Relaxed structures from a DFT study of the aqueous cleavage of the Si-O bond of Si(OH)3-OAl(OH)2(H2O) (a cluster model of a silicate of Al) by HF; 3 further explicit waters

They can include metastable forms and fragments. Learned potentials proposed many of the starting structures.

The reactants' complex (1 Al, 1 F, 14 H, 10 O and 1 Si atoms, singlet), relaxed in B3LYP-D4 in a continuum of water:
27
pbc="F F F"
O -1.597 -0.546 -1.114
Al -0.739 0.429 0.099
O -1.381 2.042 0.263
O 0.973 0.722 -0.434
O -0.637 -0.539 1.52
Si -0.271 -1.896 2.295
O 1.338 -2.207 2.233
O -0.558 -1.818 3.914
O -1.163 -3.153 1.723
F -1.958 -2.868 -0.853
O 1.532 2.475 -2.226
O 2.698 -1.227 0.014
O -0.523 4 -1.384
H -1.807 -1.823 -1.005
H -2.316 2.145 0.486
H 1.67 0.014 -0.321
H 1.23 1.375 -1.177
H 1.836 -1.887 1.448
H -1.48 -1.864 4.206
H -1.462 -3.107 0.787
H -1.822 -0.19 -1.985
H 1.378 2.155 -3.128
H 0.785 3.107 -2.035
H 3.607 -0.944 0.209
H 2.78 -1.865 -0.714
H -0.898 3.302 -0.78
H -1.216 4.167 -2.041

The products' complex (1 Al, 1 F, 14 H, 10 O and 1 Si atoms, singlet), relaxed in B3LYP-D4 in a continuum of water:
27
pbc="F F F"
O 0.451 -0.843 2.415
Al -0.052 -1.953 1.15
O -0.188 -3.644 1.502
O 1.015 -1.686 -0.23
O -1.704 -1.306 0.648
Si 1.719 1.911 0.344
O 2.427 0.565 -0.213
O 1.072 2.871 -0.793
O 0.629 1.594 1.509
F 2.912 2.81 0.95
O -0.257 -0.789 -2.484
O -1.975 1.202 0.536
O -1.056 1.724 -1.983
H -0.008 -0.871 3.267
H -0.722 -3.931 2.255
H -1.144 1.485 0.981
H 1.601 -2.413 -0.486
H 1.912 -0.295 -0.222
H 0.288 2.521 -1.293
H 0.611 0.673 1.929
H 0.212 -1.126 -1.679
H 0.391 -0.859 -3.202
H -2.191 -1.735 -0.074
H -1.853 -0.272 0.582
H -1.818 1.447 -0.408
H -1.503 2.113 -2.749
H -0.77 0.807 -2.252

An intermediate (1 Al, 1 F, 14 H, 10 O and 1 Si atoms, singlet), relaxed in B3LYP-D4 in a continuum of water:
27
pbc="F F F"
O -1.171 0.426 -1.688
Al 0.483 -0.368 -1.712
O 1.148 -0.01 -3.262
O 0.074 -2.15 -1.566
O 1.315 0.018 -0.276
Si 1.151 0.61 1.241
O -0.397 0.965 1.848
O 2.509 1.018 2.137
O 1.091 -0.995 1.956
F 1.164 2.321 0.588
O -0.555 -2.675 0.814
O -0.702 2.937 -1.224
O -2.327 -0.445 0.479
H -1.734 0.082 -0.911
H 2.08 -0.196 -3.435
H -0.473 -2.598 -2.232
H -0.202 -2.476 -0.616
H -0.655 1.887 1.706
H 2.792 1.933 1.997
H 0.992 -0.99 2.919
H -1.719 0.066 1.07
H -0.44 -3.576 1.154
H 0.093 -2.079 1.317
H -0.006 2.8 -0.536
H -1.413 3.425 -0.781
H -1.102 1.433 -1.558
H -1.998 -1.361 0.571

An intermediate (1 Al, 1 F, 14 H, 10 O and 1 Si atoms, singlet), relaxed in B3LYP-D4 in a continuum of water:
27
pbc="F F F"
O -1.974 0.153 -0.482
Al -0.67 -0.436 -1.669
O -1.001 0.293 -3.212
O -0.696 -2.19 -1.566
O 0.841 0.121 -1.041
Si 1.578 0.896 0.162
O 0.828 1.014 1.659
O 3.191 1.269 0.061
O 2.222 -0.855 0.797
F 1.073 2.484 -0.291
O 0.34 -2.702 0.815
O -1.327 -0.745 1.893
O -1.694 2.768 -0.377
H -1.837 -0.212 0.455
H -1.771 -0.003 -3.714
H -1.492 -2.668 -1.835
H -0.058 -2.661 -0.104
H 0.427 1.881 1.824
H 3.365 2.19 -0.182
H 2.674 -0.854 1.657
H -1.991 3.199 0.439
H 0.591 -3.624 0.978
H 1.529 -1.587 0.83
H -0.58 -0.109 1.981
H -0.867 -1.583 1.665
H -1.986 1.157 -0.396
H -0.715 2.806 -0.347

An intermediate (1 Al, 1 F, 14 H, 10 O and 1 Si atoms, singlet), relaxed in B3LYP-D4 in a continuum of water:
27
pbc="F F F"
O -0.22 -1.216 -1.906
Al 0.572 0.221 -1.292
O -0.137 1.755 -1.794
O 2.306 0.1 -1.452
O 0.078 0.235 0.485
Si -1.128 1.055 1.39
O -2.086 1.332 -0.179
O -2.44 0.179 1.897
O -1.001 2.704 1.476
F -0.262 0.791 2.82
O 1.546 -1.344 1.817
O 3.465 -1.837 0.002
O -2.839 -0.87 -1.345
H -1.489 1.698 -0.911
H -0.246 1.947 -2.735
H 2.832 0.908 -1.375
H 1.951 -0.928 2.593
H -2.494 0.488 -0.574
H 3.085 -1.154 -0.614
H -0.473 3.025 2.222
H -2.343 -0.212 2.778
H 0.694 -0.37 1.07
H 2.3 -1.596 1.215
H 0.011 -1.539 -2.787
H 3.367 -2.684 -0.459
H -1.91 -1.124 -1.603
H -3.139 -1.565 -0.74

An intermediate (1 Al, 1 F, 14 H, 10 O and 1 Si atoms, singlet), relaxed in B3LYP-D4 in a continuum of water:
27
pbc="F F F"
O 2.379 0.848 -0.65
Al 1.056 -0.052 -1.369
O 1.582 -0.99 -2.724
O -0.14 1.273 -1.872
O 0.322 -0.87 0.048
Si -1.31 -1.659 0.025
O -0.667 -2.963 0.843
O -1.182 -1.512 -1.638
O -1.91 -0.376 0.935
F -2.862 -2.385 -0.087
O 1.262 -0.294 2.442
O -1.091 2.163 0.292
O 1.422 2.236 1.432
H 3.004 1.293 -1.238
H 0.932 -1.587 -3.119
H -1.431 1.295 0.623
H -0.854 1.022 -2.481
H -1.314 -3.654 1.046
H -1.955 -1.783 -2.152
H -2.851 -0.453 1.15
H 1.333 0.68 2.301
H 0.574 -0.408 3.116
H 0.697 -0.691 0.962
H -0.253 2.312 0.791
H -0.582 1.726 -1.038
H 1.956 2.992 1.717
H 1.885 1.837 0.642
